Relaxed structures: Fd-3m ZrMo2(111) on Im-3m W(111)

3 cells of ZrMo2(111) on 4 of W(111), with [11-2] along [10-1]; the film is strained by −3.9% and −3.9% in the plane and +3.0% along its normal. The learned potential PET-MAD placed the film on the substrate, for up to three pairs of terminations. DFT then relaxed up to 6 Å on each side of the interface, with the rest of the substrate held and the rest of the film rigid, and the same atoms of each slab alone.

The interface (36 Mo, 52 W and 18 Zr atoms), relaxed in r2SCAN+rVV10:
106
Lattice="8.9346 0 0 -4.4673 7.7376 0 0 0 38.4" pbc="T T F"
W -2.229 3.865 7.083
W 2.238 3.865 7.083
W -4.463 7.734 7.083
W 0.005 7.734 7.083
W 2.24 1.286 7.813
W 6.708 1.286 7.813
W 0.007 5.154 7.813
W 4.474 5.154 7.813
W 0.004 2.573 8.6
W 4.471 2.573 8.6
W -2.229 6.442 8.6
W 2.238 6.442 8.6
W -2.23 3.867 9.57
W 2.238 3.867 9.57
W -4.463 7.735 9.57
W 0.004 7.735 9.57
W 2.237 1.288 10.486
W 6.704 1.288 10.486
W 0.003 5.157 10.486
W 4.47 5.157 10.486
W 0.002 2.579 11.396
W 4.469 2.579 11.396
W -2.232 6.447 11.396
W 2.235 6.447 11.396
W 0 0 12.319
W 4.467 0 12.319
W -2.234 3.869 12.319
W 2.234 3.869 12.319
W 2.238 1.289 13.249
W 6.705 1.291 13.243
W 0.001 5.156 13.241
W 4.475 5.156 13.244
W 0.001 2.581 14.131
W 4.48 2.581 14.132
W -2.227 6.437 14.13
W 2.24 6.446 14.169
W 0.002 0 15.034
W 2.24 3.87 15.039
W 0.009 7.731 15.035
W -2.226 3.865 15.084
W 2.248 1.287 15.963
W 6.719 1.29 15.979
W 4.481 5.147 15.98
W 0.007 5.15 15.98
W 0.012 2.574 16.856
W 4.476 2.568 16.853
W -2.222 6.446 16.85
W 2.252 6.444 16.91
W 0.025 0.003 17.648
W 2.248 3.859 17.663
W 0.016 7.73 17.665
W -2.219 3.859 17.876
Mo 6.735 1.352 18.832
Mo -0.079 5.145 18.829
Mo 4.537 5.082 18.832
Mo 4.448 2.549 19.524
Mo 0.03 2.564 19.526
Mo -2.244 6.483 19.507
Mo 4.437 0.067 20.122
Mo 2.171 3.785 20.113
Mo 4.466 7.646 20.101
Zr 6.695 3.864 21.088
Zr 2.199 6.429 21.292
Zr 2.208 1.277 21.502
Mo 8.089 1.322 21.889
Mo 3.801 3.928 21.893
Mo -0.743 6.338 21.902
Zr 5.215 1.33 22.539
Zr 0.698 3.844 22.534
Zr -3.692 6.41 22.531
Mo 0.736 1.27 24.213
Mo 2.977 2.581 24.219
Mo 7.437 2.56 24.157
Mo 5.213 3.871 24.159
Mo -1.484 5.127 24.155
Mo 2.964 5.148 24.181
Mo 0.742 6.446 24.196
Mo -1.481 7.726 24.213
Mo 2.986 7.72 24.187
Zr 5.216 1.276 25.9
Zr 0.748 3.855 25.9
Zr 5.216 6.435 25.9
Mo 2.238 1.276 26.467
Mo 6.705 3.855 26.467
Mo 2.238 6.434 26.467
Zr 8.194 1.278 27.029
Zr 3.727 3.857 27.029
Zr -0.74 6.436 27.029
Mo 3.728 1.275 28.71
Mo 1.497 2.563 28.712
Mo 5.962 2.564 28.713
Mo -0.739 3.854 28.71
Mo 1.495 5.143 28.713
Mo 5.964 5.142 28.712
Mo 3.728 6.433 28.71
Mo -2.972 7.722 28.713
Mo 1.497 7.721 28.712
Zr -0.735 1.276 30.375
Zr 3.732 3.855 30.375
Zr -0.735 6.434 30.375
Mo 5.219 1.272 30.917
Mo 0.752 3.851 30.917
Mo 5.219 6.43 30.917
Zr 2.238 1.278 31.41
Zr 6.705 3.857 31.41
Zr 2.238 6.437 31.41

The strained slab of Fd-3m ZrMo2(111) alone (36 Mo and 18 Zr atoms), relaxed in r2SCAN+rVV10:
54
Lattice="8.9346 0 0 -4.4673 7.7376 0 0 0 25.6" pbc="T T F"
Mo 6.599 1.422 6.933
Mo 0.158 2.512 6.902
Mo 4.307 2.51 6.949
Mo 2.135 4.002 6.934
Mo -0.159 5.087 6.949
Mo 4.626 5.092 6.902
Mo -2.334 6.58 6.933
Mo 0.157 7.669 6.902
Mo 4.306 7.67 6.949
Zr 2.217 1.288 8.51
Zr 6.685 3.867 8.51
Zr 2.217 6.446 8.51
Mo 8.161 1.286 9.15
Mo 3.694 3.865 9.15
Mo -0.774 6.444 9.15
Zr 5.19 1.292 9.657
Zr 0.723 3.871 9.657
Zr 5.19 6.45 9.657
Mo 2.962 0.001 11.382
Mo 0.738 1.29 11.381
Mo 2.962 2.578 11.392
Mo 7.43 2.58 11.382
Mo 5.205 3.869 11.381
Mo -1.506 5.157 11.392
Mo 2.962 5.16 11.382
Mo 0.738 6.448 11.381
Mo 2.962 7.736 11.392
Zr 5.199 1.286 13.093
Zr 0.732 3.865 13.093
Zr 5.199 6.445 13.093
Mo 2.221 1.286 13.661
Mo 6.689 3.865 13.661
Mo 2.221 6.444 13.661
Zr 8.178 1.288 14.222
Zr 3.711 3.867 14.222
Zr -0.757 6.446 14.222
Mo 3.712 1.285 15.904
Mo 1.48 2.573 15.905
Mo 5.946 2.574 15.906
Mo -0.755 3.864 15.904
Mo 1.478 5.153 15.906
Mo 5.947 5.152 15.905
Mo 3.712 6.443 15.904
Mo -2.989 7.732 15.906
Mo 1.48 7.731 15.905
Zr 8.183 1.286 17.569
Zr 3.715 3.865 17.569
Zr -0.752 6.444 17.569
Mo 5.203 1.282 18.11
Mo 0.735 3.861 18.11
Mo 5.203 6.44 18.11
Zr 2.221 1.288 18.603
Zr 6.689 3.868 18.603
Zr 2.221 6.447 18.603

The interface (36 Mo, 52 W and 18 Zr atoms), relaxed in r2SCAN+rVV10:
106
Lattice="8.9346 0 0 -4.4673 7.7376 0 0 0 38.4" pbc="T T F"
W -2.229 3.865 7.061
W 2.238 3.865 7.061
W -4.463 7.734 7.061
W 0.005 7.734 7.061
W 2.24 1.286 7.792
W 6.708 1.286 7.792
W 0.007 5.154 7.792
W 4.474 5.154 7.792
W 0.004 2.573 8.579
W 4.471 2.573 8.579
W -2.229 6.442 8.579
W 2.238 6.442 8.579
W -2.23 3.867 9.549
W 2.238 3.867 9.549
W -4.463 7.735 9.549
W 0.004 7.735 9.549
W 2.237 1.288 10.465
W 6.704 1.288 10.465
W 0.003 5.157 10.465
W 4.47 5.157 10.465
W 0.002 2.579 11.375
W 4.469 2.579 11.375
W -2.232 6.447 11.375
W 2.235 6.447 11.375
W 0 0 12.298
W 4.467 0 12.298
W -2.234 3.869 12.298
W 2.234 3.869 12.298
W 2.237 1.291 13.225
W 6.704 1.288 13.225
W 0.005 5.152 13.222
W 4.467 5.153 13.22
W 0.003 2.578 14.108
W 4.474 2.577 14.109
W -2.225 6.441 14.12
W 2.236 6.442 14.113
W -2.233 3.868 15.033
W 0.006 7.724 15.034
W 4.471 7.723 15.033
W 2.238 3.873 15.051
W 2.249 1.302 15.9
W 6.711 1.29 15.91
W 0.019 5.131 15.938
W 4.47 5.139 15.932
W -2.217 6.417 16.848
W -0.012 2.578 16.87
W 4.489 2.578 16.862
W 2.245 6.444 16.879
W -2.228 3.888 17.741
W 4.473 7.673 17.731
W 2.251 3.968 17.803
W 0.024 7.665 17.752
Zr 2.266 1.365 18.643
Zr 6.692 1.262 18.787
Mo 0.099 5.091 18.804
Mo 4.387 5.098 18.777
Zr -2.227 6.323 19.623
Mo -0.037 2.677 19.725
Mo 4.523 2.643 19.783
Mo 2.294 6.443 19.779
Mo 0 0.005 20.457
Mo 6.702 3.744 20.514
Mo 0.121 7.632 20.499
Mo 2.169 1.221 21.097
Zr 2.315 4.015 21.3
Zr 6.859 1.303 22.014
Mo -0.553 3.923 22.441
Zr -2.073 6.454 22.386
Mo 3.867 6.402 22.455
Mo 3.957 1.393 22.626
Zr 5.325 3.917 23.205
Zr 0.978 6.442 23.17
Zr 0.81 1.388 23.299
Mo 3.126 0.056 24.882
Mo 7.593 0.054 24.879
Mo 5.359 1.343 24.879
Mo -1.341 2.635 24.882
Mo 3.126 2.633 24.879
Mo 0.892 3.923 24.879
Mo -1.341 5.212 24.879
Mo 3.126 5.214 24.882
Mo -3.575 6.502 24.879
Zr 0.893 1.344 26.546
Zr 5.36 3.923 26.546
Zr 0.893 6.502 26.546
Mo 6.85 1.343 27.134
Mo 2.382 3.922 27.134
Mo -2.085 6.502 27.134
Zr 3.871 1.345 27.692
Zr -0.597 3.925 27.692
Zr 3.871 6.504 27.692
Mo 1.646 0.041 29.359
Mo 6.113 0.065 29.36
Mo -0.61 1.343 29.354
Mo 1.645 2.644 29.36
Mo 6.114 2.62 29.359
Mo 3.858 3.922 29.354
Mo -2.822 5.223 29.36
Mo 1.647 5.199 29.359
Mo -0.609 6.502 29.354
Zr 3.87 1.344 30.949
Zr -0.597 3.923 30.949
Zr 3.87 6.502 30.949
Mo 0.884 1.347 31.383
Mo 5.352 3.926 31.383
Mo 0.884 6.506 31.383

The strained slab of Fd-3m ZrMo2(111) alone (36 Mo and 18 Zr atoms), relaxed in r2SCAN+rVV10:
54
Lattice="8.9346 0 0 -4.4673 7.7376 0 0 0 25.6" pbc="T T F"
Zr 6.764 1.271 6.518
Zr 2.306 3.854 6.515
Zr -2.161 6.42 6.518
Mo 2.284 1.267 7.968
Mo 0.079 2.541 7.969
Mo 4.543 2.574 8
Mo -2.17 3.845 7.971
Mo 4.545 5.12 7.97
Mo 0.08 5.151 8
Mo 2.284 6.426 7.97
Mo -4.395 7.721 7.998
Mo 0.07 7.71 7.971
Zr 6.774 1.274 9.676
Zr 2.307 3.854 9.67
Zr -2.161 6.433 9.676
Mo 3.791 1.269 10.289
Mo -0.675 3.848 10.289
Mo 3.792 6.427 10.29
Zr 0.819 1.277 10.811
Zr 5.287 3.857 10.812
Zr 0.818 6.437 10.812
Mo 3.06 0.001 12.543
Mo 5.293 1.289 12.54
Mo -1.408 2.58 12.543
Mo 3.06 2.578 12.541
Mo 0.826 3.868 12.54
Mo -1.408 5.157 12.541
Mo 3.06 5.159 12.543
Mo -3.642 6.447 12.54
Mo 3.06 7.737 12.541
Zr 0.827 1.289 14.207
Zr 5.294 3.868 14.207
Zr 0.827 6.448 14.207
Mo 6.784 1.289 14.796
Mo 2.316 3.868 14.796
Mo -2.151 6.447 14.796
Zr 3.804 1.291 15.354
Zr -0.663 3.87 15.354
Zr 3.804 6.449 15.354
Mo 6.047 0.01 17.022
Mo -0.676 1.289 17.016
Mo 1.579 2.59 17.022
Mo 6.048 2.565 17.021
Mo 3.792 3.868 17.016
Mo 1.58 5.144 17.021
Mo -2.888 5.169 17.022
Mo -0.676 6.447 17.016
Mo -2.887 7.724 17.021
Zr 3.804 1.289 18.61
Zr -0.664 3.868 18.61
Zr 3.804 6.448 18.61
Mo 0.818 1.293 19.044
Mo 5.285 3.872 19.044
Mo 0.818 6.451 19.044

The interface (36 Mo, 52 W and 18 Zr atoms), relaxed in r2SCAN+rVV10:
106
Lattice="8.9346 0 0 -4.4673 7.7376 0 0 0 38.4" pbc="T T F"
W -2.229 3.865 7.282
W 2.238 3.865 7.282
W -4.463 7.734 7.282
W 0.005 7.734 7.282
W 2.24 1.286 8.013
W 6.708 1.286 8.013
W 0.007 5.154 8.013
W 4.474 5.154 8.013
W 0.004 2.573 8.8
W 4.471 2.573 8.8
W -2.229 6.442 8.8
W 2.238 6.442 8.8
W -2.23 3.867 9.77
W 2.238 3.867 9.77
W -4.463 7.735 9.77
W 0.004 7.735 9.77
W 2.237 1.288 10.686
W 6.704 1.288 10.686
W 0.003 5.157 10.686
W 4.47 5.157 10.686
W 0.002 2.579 11.596
W 4.469 2.579 11.596
W -2.232 6.447 11.596
W 2.235 6.447 11.596
W 0 0 12.519
W 4.467 0 12.519
W -2.234 3.869 12.519
W 2.234 3.869 12.519
W 2.239 1.282 13.444
W 6.701 1.29 13.448
W 0.003 5.157 13.443
W 4.469 5.155 13.443
W 0.007 2.579 14.334
W 4.472 2.575 14.337
W -2.226 6.437 14.343
W 2.231 6.444 14.328
W -2.237 3.885 15.241
W 2.245 3.862 15.237
W -4.461 7.726 15.225
W 0.009 7.728 15.246
W 2.276 1.249 16.161
W 6.701 1.328 16.191
W -0.012 5.148 16.167
W 4.472 5.147 16.17
W 0.019 2.591 16.99
W 2.238 6.417 17.03
W 4.453 2.568 17.076
W -2.23 6.467 17.16
W 8.896 0.058 17.819
W 2.131 3.761 17.934
W 6.615 3.976 17.942
W 0.212 7.678 17.901
Mo 0.287 5.245 19.12
Zr 2.788 0.852 19.279
Zr 3.91 5.268 19.301
Zr -0.764 2.585 19.667
Mo 5.14 2.693 19.726
Mo 0.457 0.133 20.244
Zr 6.413 0.117 20.347
Zr -2.32 5.459 20.518
Zr 2.019 3.05 20.808
Mo 1.957 5.492 22.139
Mo -0.234 6.756 22.108
Mo 4.259 1.603 22.182
Mo 6.468 2.83 22.179
Mo -0.241 4.207 22.196
Mo 4.3 4.152 22.224
Mo 4.231 6.666 22.327
Mo 2.056 0.308 22.359
Mo -0.246 1.571 22.399
Zr 6.422 0.261 23.899
Zr -2.425 5.439 23.927
Zr 2.006 2.93 23.973
Mo 3.491 0.302 24.532
Mo -0.985 2.864 24.541
Mo 3.507 5.468 24.538
Zr 0.516 0.303 25.113
Zr 4.984 2.882 25.113
Zr 0.517 5.461 25.113
Mo 4.983 0.296 26.79
Mo 2.757 1.591 26.791
Mo 7.215 1.594 26.793
Mo 0.516 2.875 26.79
Mo -1.71 4.17 26.791
Mo 2.747 4.173 26.793
Mo 4.983 5.455 26.79
Mo 2.757 6.749 26.791
Mo -1.72 6.752 26.793
Zr 0.517 0.302 28.475
Zr 4.985 2.882 28.475
Zr 0.517 5.461 28.475
Mo 6.477 0.302 29.027
Mo 2.01 2.881 29.027
Mo -2.458 5.46 29.027
Zr 3.496 0.301 29.61
Zr -0.972 2.88 29.61
Zr 3.496 5.459 29.61
Mo 8.013 0.558 31.212
Mo 1.466 1.444 31.198
Mo 5.481 1.501 31.2
Mo 3.546 3.138 31.212
Mo 5.933 4.024 31.198
Mo 1.014 4.08 31.2
Mo -0.922 5.717 31.212
Mo 1.466 6.603 31.198
Mo -3.454 6.66 31.2

The strained slab of Fd-3m ZrMo2(111) alone (36 Mo and 18 Zr atoms), relaxed in r2SCAN+rVV10:
54
Lattice="8.9346 0 0 -4.4673 7.7376 0 0 0 25.6" pbc="T T F"
Zr 3.512 0.303 6.926
Zr -0.955 2.882 6.925
Zr 3.512 5.461 6.925
Mo 0.53 0.287 7.366
Mo 4.997 2.866 7.366
Mo 0.531 5.444 7.366
Zr 6.478 0.279 8.011
Zr 2.011 2.858 8.011
Zr -2.456 5.437 8.011
Mo 2.012 0.282 9.658
Mo -0.224 1.571 9.656
Mo 4.241 1.565 9.652
Mo 6.479 2.861 9.658
Mo -0.227 4.145 9.652
Mo 4.243 4.151 9.656
Mo 2.012 5.441 9.657
Mo -0.224 6.73 9.656
Mo 4.241 6.724 9.652
Zr 6.473 0.276 11.346
Zr 2.005 2.855 11.346
Zr -2.462 5.434 11.346
Mo 3.496 0.274 11.931
Mo -0.971 2.853 11.93
Mo 3.496 5.432 11.93
Zr 0.513 0.276 12.512
Zr 4.981 2.855 12.512
Zr 0.513 5.435 12.512
Mo 4.98 0.269 14.189
Mo 2.754 1.564 14.19
Mo 7.211 1.567 14.192
Mo 0.513 2.848 14.189
Mo -1.713 4.143 14.19
Mo 2.744 4.146 14.192
Mo 4.98 5.428 14.189
Mo -1.723 6.725 14.192
Mo 2.754 6.723 14.19
Zr 0.514 0.276 15.874
Zr 4.981 2.855 15.874
Zr 0.514 5.434 15.874
Mo 6.474 0.275 16.426
Mo 2.006 2.854 16.426
Mo -2.461 5.433 16.426
Zr 3.492 0.274 17.008
Zr -0.975 2.853 17.008
Zr 3.492 5.432 17.008
Mo 8.009 0.531 18.61
Mo 1.462 1.418 18.597
Mo 5.478 1.474 18.599
Mo 3.542 3.111 18.61
Mo 5.93 3.997 18.597
Mo 1.01 4.053 18.599
Mo -0.925 5.69 18.61
Mo -3.457 6.633 18.599
Mo 1.462 6.576 18.597
